Relaxed structures from a DFT study of a free-standing (101) film of 8 cation layers cut from polar orthorhombic (Pca21) HfO2; polar axis c, with 1 × (O replaced by 2 F) on each face per 36 Å² cell

They can include metastable forms, forms that only their symmetry keeps from distorting, and reference structures, such as a clean host or a free molecule. Many lattices were held, and may come from another functional. Learned potentials proposed many of the starting structures, and made any amorphous part.

A film (4 F, 16 Hf and 30 O atoms), relaxed in r2SCAN+rVV10:
50
Lattice="5.0147 0 0 0 7.2581 0 0 0 30.4" pbc="T T F"
F 0.727 0.463 7.014
F 4.56 3.001 8.494
O 2.447 5.63 8.687
Hf 1.335 0.126 8.794
O 2.156 2.136 8.867
Hf 1.211 4.041 9.091
O 0.046 5.79 9.15
O 0.196 0.932 10.314
Hf 3.602 2.136 10.341
O 2.635 0.184 10.538
O 2.512 3.968 10.61
Hf 3.678 5.658 10.589
O 5.011 3.804 10.857
Hf 1.322 0.324 12.247
O 2.694 2.08 12.194
O 4.717 6.36 12.201
O 2.311 5.603 12.411
Hf 1.359 3.708 12.521
O 0.26 1.97 12.945
O 2.348 0.276 14.014
O 0.246 4.48 14.041
Hf 3.655 5.727 14.069
O 2.65 3.672 14.219
Hf 3.705 1.838 14.306
O 4.762 0.061 14.793
O 2.625 5.675 15.822
O 4.77 2.553 15.885
Hf 1.331 3.838 15.927
O 2.372 1.778 16.049
Hf 1.299 7.248 16.163
O 0.255 5.444 16.657
O 2.495 3.777 17.556
Hf 3.669 1.953 17.74
O 0.278 0.678 17.787
O 2.702 7.191 17.916
Hf 3.732 5.347 18.006
O 4.822 3.518 18.428
O 2.565 1.994 19.503
Hf 1.392 0.047 19.623
O 2.26 5.265 19.642
O 4.757 5.966 19.719
Hf 1.166 3.483 19.97
O 0.229 1.49 20.435
O 2.649 0.069 21.245
O 4.762 3.764 21.303
Hf 3.544 5.386 21.377
Hf 3.615 1.971 21.559
O 2.372 3.63 21.673
F 4.719 6.203 22.661
F 3.991 1.7 23.386

A film (4 F, 16 Hf and 30 O atoms), relaxed in r2SCAN+rVV10:
50
Lattice="5.0147 0 0 0 7.2581 0 0 0 30.7" pbc="T T F"
F 1.556 4.4 6.978
F 1.75 0.032 7.274
O 4.87 2.435 8.637
Hf 1.121 4.074 8.776
Hf 0.999 0.691 8.89
O 2.255 2.262 8.963
O 0.183 5.954 9.136
O 2.784 4.534 9.849
Hf 3.645 2.551 10.324
O 2.301 0.069 10.499
O 4.79 0.806 10.698
Hf 3.922 5.979 10.736
O 0.048 3.988 10.92
O 2.314 2.486 11.868
Hf 1.311 0.623 12.247
O 2.705 5.359 12.466
O 0.149 6.137 12.472
Hf 1.155 4.01 12.68
O 0.129 2.102 13.055
O 2.707 0.495 13.712
Hf 3.688 5.877 14.185
O 2.446 3.524 14.417
O 0.003 4.325 14.405
Hf 3.838 2.012 14.588
O 4.876 0.107 14.991
O 2.367 5.819 15.712
Hf 1.329 3.916 16.116
O 2.513 1.598 16.298
O 4.955 2.401 16.288
Hf 1.181 0.05 16.519
O 0.198 5.432 16.992
O 2.638 3.823 17.647
Hf 3.662 1.914 18.024
O 0.198 0.567 18.239
O 2.657 7.046 18.233
Hf 3.819 5.301 18.459
O 4.821 3.44 18.838
O 2.555 1.936 19.784
O 2.283 5.117 20.006
Hf 1.415 7.204 19.968
O 4.809 5.857 20.208
Hf 1.138 3.374 20.381
O 0.278 1.391 20.856
O 2.692 7.228 21.568
O 4.764 3.662 21.744
Hf 3.505 5.231 21.816
Hf 3.629 1.849 21.929
O 2.363 3.487 22.067
F 4.212 5.871 23.458
F 4.074 1.515 23.722
